Relaxed structures: I4/mcm Ta2Ni(110) on R-3m PdCoO2(0001)

1 cell of Ta2Ni(110) on 3 of PdCoO2(0001), with [1-11] along [10-10]; the film is strained by +1.0% and −3.1% in the plane and +1.6% along its normal. The learned potential PET-MAD placed the film on the substrate, for up to three pairs of terminations. DFT then relaxed up to 6 Å on each side of the interface, with the rest of the substrate held and the rest of the film rigid, and the same atoms of each slab alone.

The interface (6 Co, 6 Ni, 12 O, 6 Pd and 12 Ta atoms), relaxed in r2SCAN+rVV10:
42
Lattice="0 4.8792 0 -4.2255 -2.4396 0 0 0 38.4" pbc="T T F"
O -2.816 -1.619 7.623
O -4.225 0.821 7.623
O -1.407 0.821 7.623
Co -1.409 -0.806 8.489
Co -2.817 1.634 8.489
Co 0 1.634 8.489
O -4.224 -2.432 9.476
O -2.816 0.007 9.476
O -1.407 2.447 9.476
Pd -4.223 -2.437 11.44
Pd -2.814 0.003 11.44
Pd -1.406 2.442 11.44
O -4.221 -2.437 13.431
O -2.811 0.006 13.43
O -1.4 2.442 13.43
Co -2.81 -1.622 14.387
Co -4.218 0.816 14.389
Co -1.402 0.819 14.389
O -1.404 -0.81 15.329
O -4.215 -0.81 15.354
O -2.809 1.633 15.354
Pd -1.377 4.082 17.444
Pd -4.149 -0.817 17.513
Pd -2.779 1.691 17.512
Ta -1.412 0.733 19.528
Ta -0.073 3.281 19.529
Ta -2.879 3.204 20.594
Ni -2.872 0.788 21.621
Ni -0.743 1.985 21.628
Ta -0.771 4.425 22.379
Ta -3.54 -0.492 23.81
Ta -2.2 2.041 23.808
Ta -0.758 4.433 25.195
Ni -2.871 0.775 26.014
Ni -0.759 1.995 26.014
Ta -2.87 3.214 26.808
Ta -1.44 0.732 28.193
Ta -0.08 3.257 28.192
Ta -2.872 3.215 29.525
Ni -2.872 0.773 30.436
Ni -0.761 1.993 30.436
Ta -0.757 4.434 30.895

The strained slab of I4/mcm Ta2Ni(110) alone (6 Ni and 12 Ta atoms), relaxed in r2SCAN+rVV10:
18
Lattice="0 4.8792 0 -4.2255 -2.4396 0 0 0 25.6" pbc="T T F"
Ta -1.377 0.732 7.081
Ta -0.065 3.305 7.081
Ta -2.833 3.238 8.126
Ni -2.834 0.798 9.18
Ni -0.721 2.018 9.183
Ta -0.721 4.458 9.93
Ta -3.505 -0.469 11.361
Ta -2.162 2.066 11.361
Ta -0.721 4.457 12.755
Ni -2.834 0.799 13.573
Ni -0.722 2.019 13.573
Ta -2.833 3.238 14.368
Ta -1.403 0.756 15.753
Ta -0.043 3.282 15.751
Ta -2.834 3.24 17.085
Ni -2.835 0.797 17.996
Ni -0.724 2.018 17.996
Ta -0.72 4.458 18.455

The interface (6 Co, 6 Ni, 12 O, 6 Pd and 12 Ta atoms), relaxed in r2SCAN+rVV10:
42
Lattice="0 4.8792 0 -4.2255 -2.4396 0 0 0 38.4" pbc="T T F"
O -2.816 -1.619 7.672
O -4.225 0.821 7.672
O -1.407 0.821 7.672
Co -1.409 -0.806 8.538
Co -2.817 1.634 8.538
Co 0 1.634 8.538
O -4.224 -2.432 9.525
O -2.816 0.007 9.525
O -1.407 2.447 9.525
Pd -4.223 -2.437 11.488
Pd -2.814 0.003 11.488
Pd -1.406 2.442 11.488
O -2.815 0 13.477
O -4.224 2.439 13.478
O -1.408 2.441 13.478
Co -2.827 -1.618 14.438
Co -4.223 0.799 14.438
Co -1.397 0.819 14.438
O -1.409 -0.807 15.377
O -2.812 1.621 15.377
O 0 1.626 15.426
Pd -2.902 1.782 17.449
Pd -1.318 3.916 17.45
Pd -4.221 -0.809 18.098
Ta -2.111 0.41 19.329
Ni -4.223 1.63 19.803
Ni -2.109 2.85 19.815
Ta -4.223 -0.81 20.838
Ta -1.433 -0.768 22.104
Ta -2.793 1.585 22.104
Ta 0 1.628 23.555
Ni -2.113 2.847 24.34
Ni -0.001 4.067 24.34
Ta -2.112 0.406 25.16
Ta -3.551 -1.982 26.514
Ta -0.675 2.799 26.515
Ta -2.113 0.404 27.958
Ni -4.224 1.625 28.691
Ni -2.111 2.845 28.689
Ta -4.223 -0.814 29.746
Ta -1.46 -0.722 30.765
Ta -2.761 1.536 30.761

The strained slab of I4/mcm Ta2Ni(110) alone (6 Ni and 12 Ta atoms), relaxed in r2SCAN+rVV10:
18
Lattice="0 4.8792 0 -4.2255 -2.4396 0 0 0 25.6" pbc="T T F"
Ta -2.113 0.407 7.076
Ni -2.113 2.846 7.56
Ni 0 4.067 7.559
Ta 0 1.627 8.475
Ta -1.44 -0.765 9.805
Ta -2.785 1.58 9.805
Ta 0 1.627 11.227
Ni -2.113 2.847 12.03
Ni -0.001 4.067 12.03
Ta -2.112 0.406 12.85
Ta -3.55 -1.982 14.204
Ta -0.674 2.798 14.205
Ta -2.112 0.404 15.648
Ni -4.224 1.625 16.381
Ni -2.11 2.845 16.379
Ta -4.223 -0.815 17.436
Ta -1.46 -0.722 18.455
Ta -2.761 1.535 18.451

The interface (6 Co, 6 Ni, 12 O, 6 Pd and 12 Ta atoms), relaxed in r2SCAN+rVV10:
42
Lattice="0 4.8792 0 -4.2255 -2.4396 0 0 0 36" pbc="T T F"
Pd -4.216 -2.426 6.539
Pd -2.807 0.014 6.539
Pd -1.399 2.454 6.539
O -2.819 0.003 8.604
O -0.002 0.003 8.604
O -1.411 2.442 8.604
Co -2.82 -1.624 9.543
Co -1.411 0.815 9.543
Co -0.003 3.255 9.543
O -1.411 -0.811 10.498
O -2.82 1.629 10.498
O -0.002 1.629 10.498
Pd -1.403 -0.804 12.488
Pd -2.833 1.635 12.487
Pd -0.006 1.616 12.487
O -1.384 -0.791 14.499
O -2.856 1.648 14.498
O -0.007 1.592 14.497
Co -2.824 0.006 15.391
Co -1.412 2.442 15.391
Co -0.009 0.002 15.514
O -2.763 -1.587 16.529
O -1.481 0.85 16.551
O -0.011 3.184 16.55
Ta -2.797 -0.036 18.132
Ta -1.44 2.491 18.134
Ta -4.198 -2.412 19.423
Ni -4.208 0.044 20.289
Ni -2.077 1.231 20.289
Ta -2.111 -1.203 21.063
Ta -0.642 1.2 22.475
Ta -3.526 1.291 22.474
Ta -2.085 -1.197 23.87
Ni -4.198 0.023 24.688
Ni -2.086 1.243 24.688
Ta -4.197 -2.416 25.482
Ta -2.767 -0.019 26.867
Ta -1.407 2.506 26.866
Ta -4.199 -2.415 28.2
Ni -4.199 0.021 29.111
Ni -2.088 1.242 29.111
Ta -2.084 -1.197 29.569
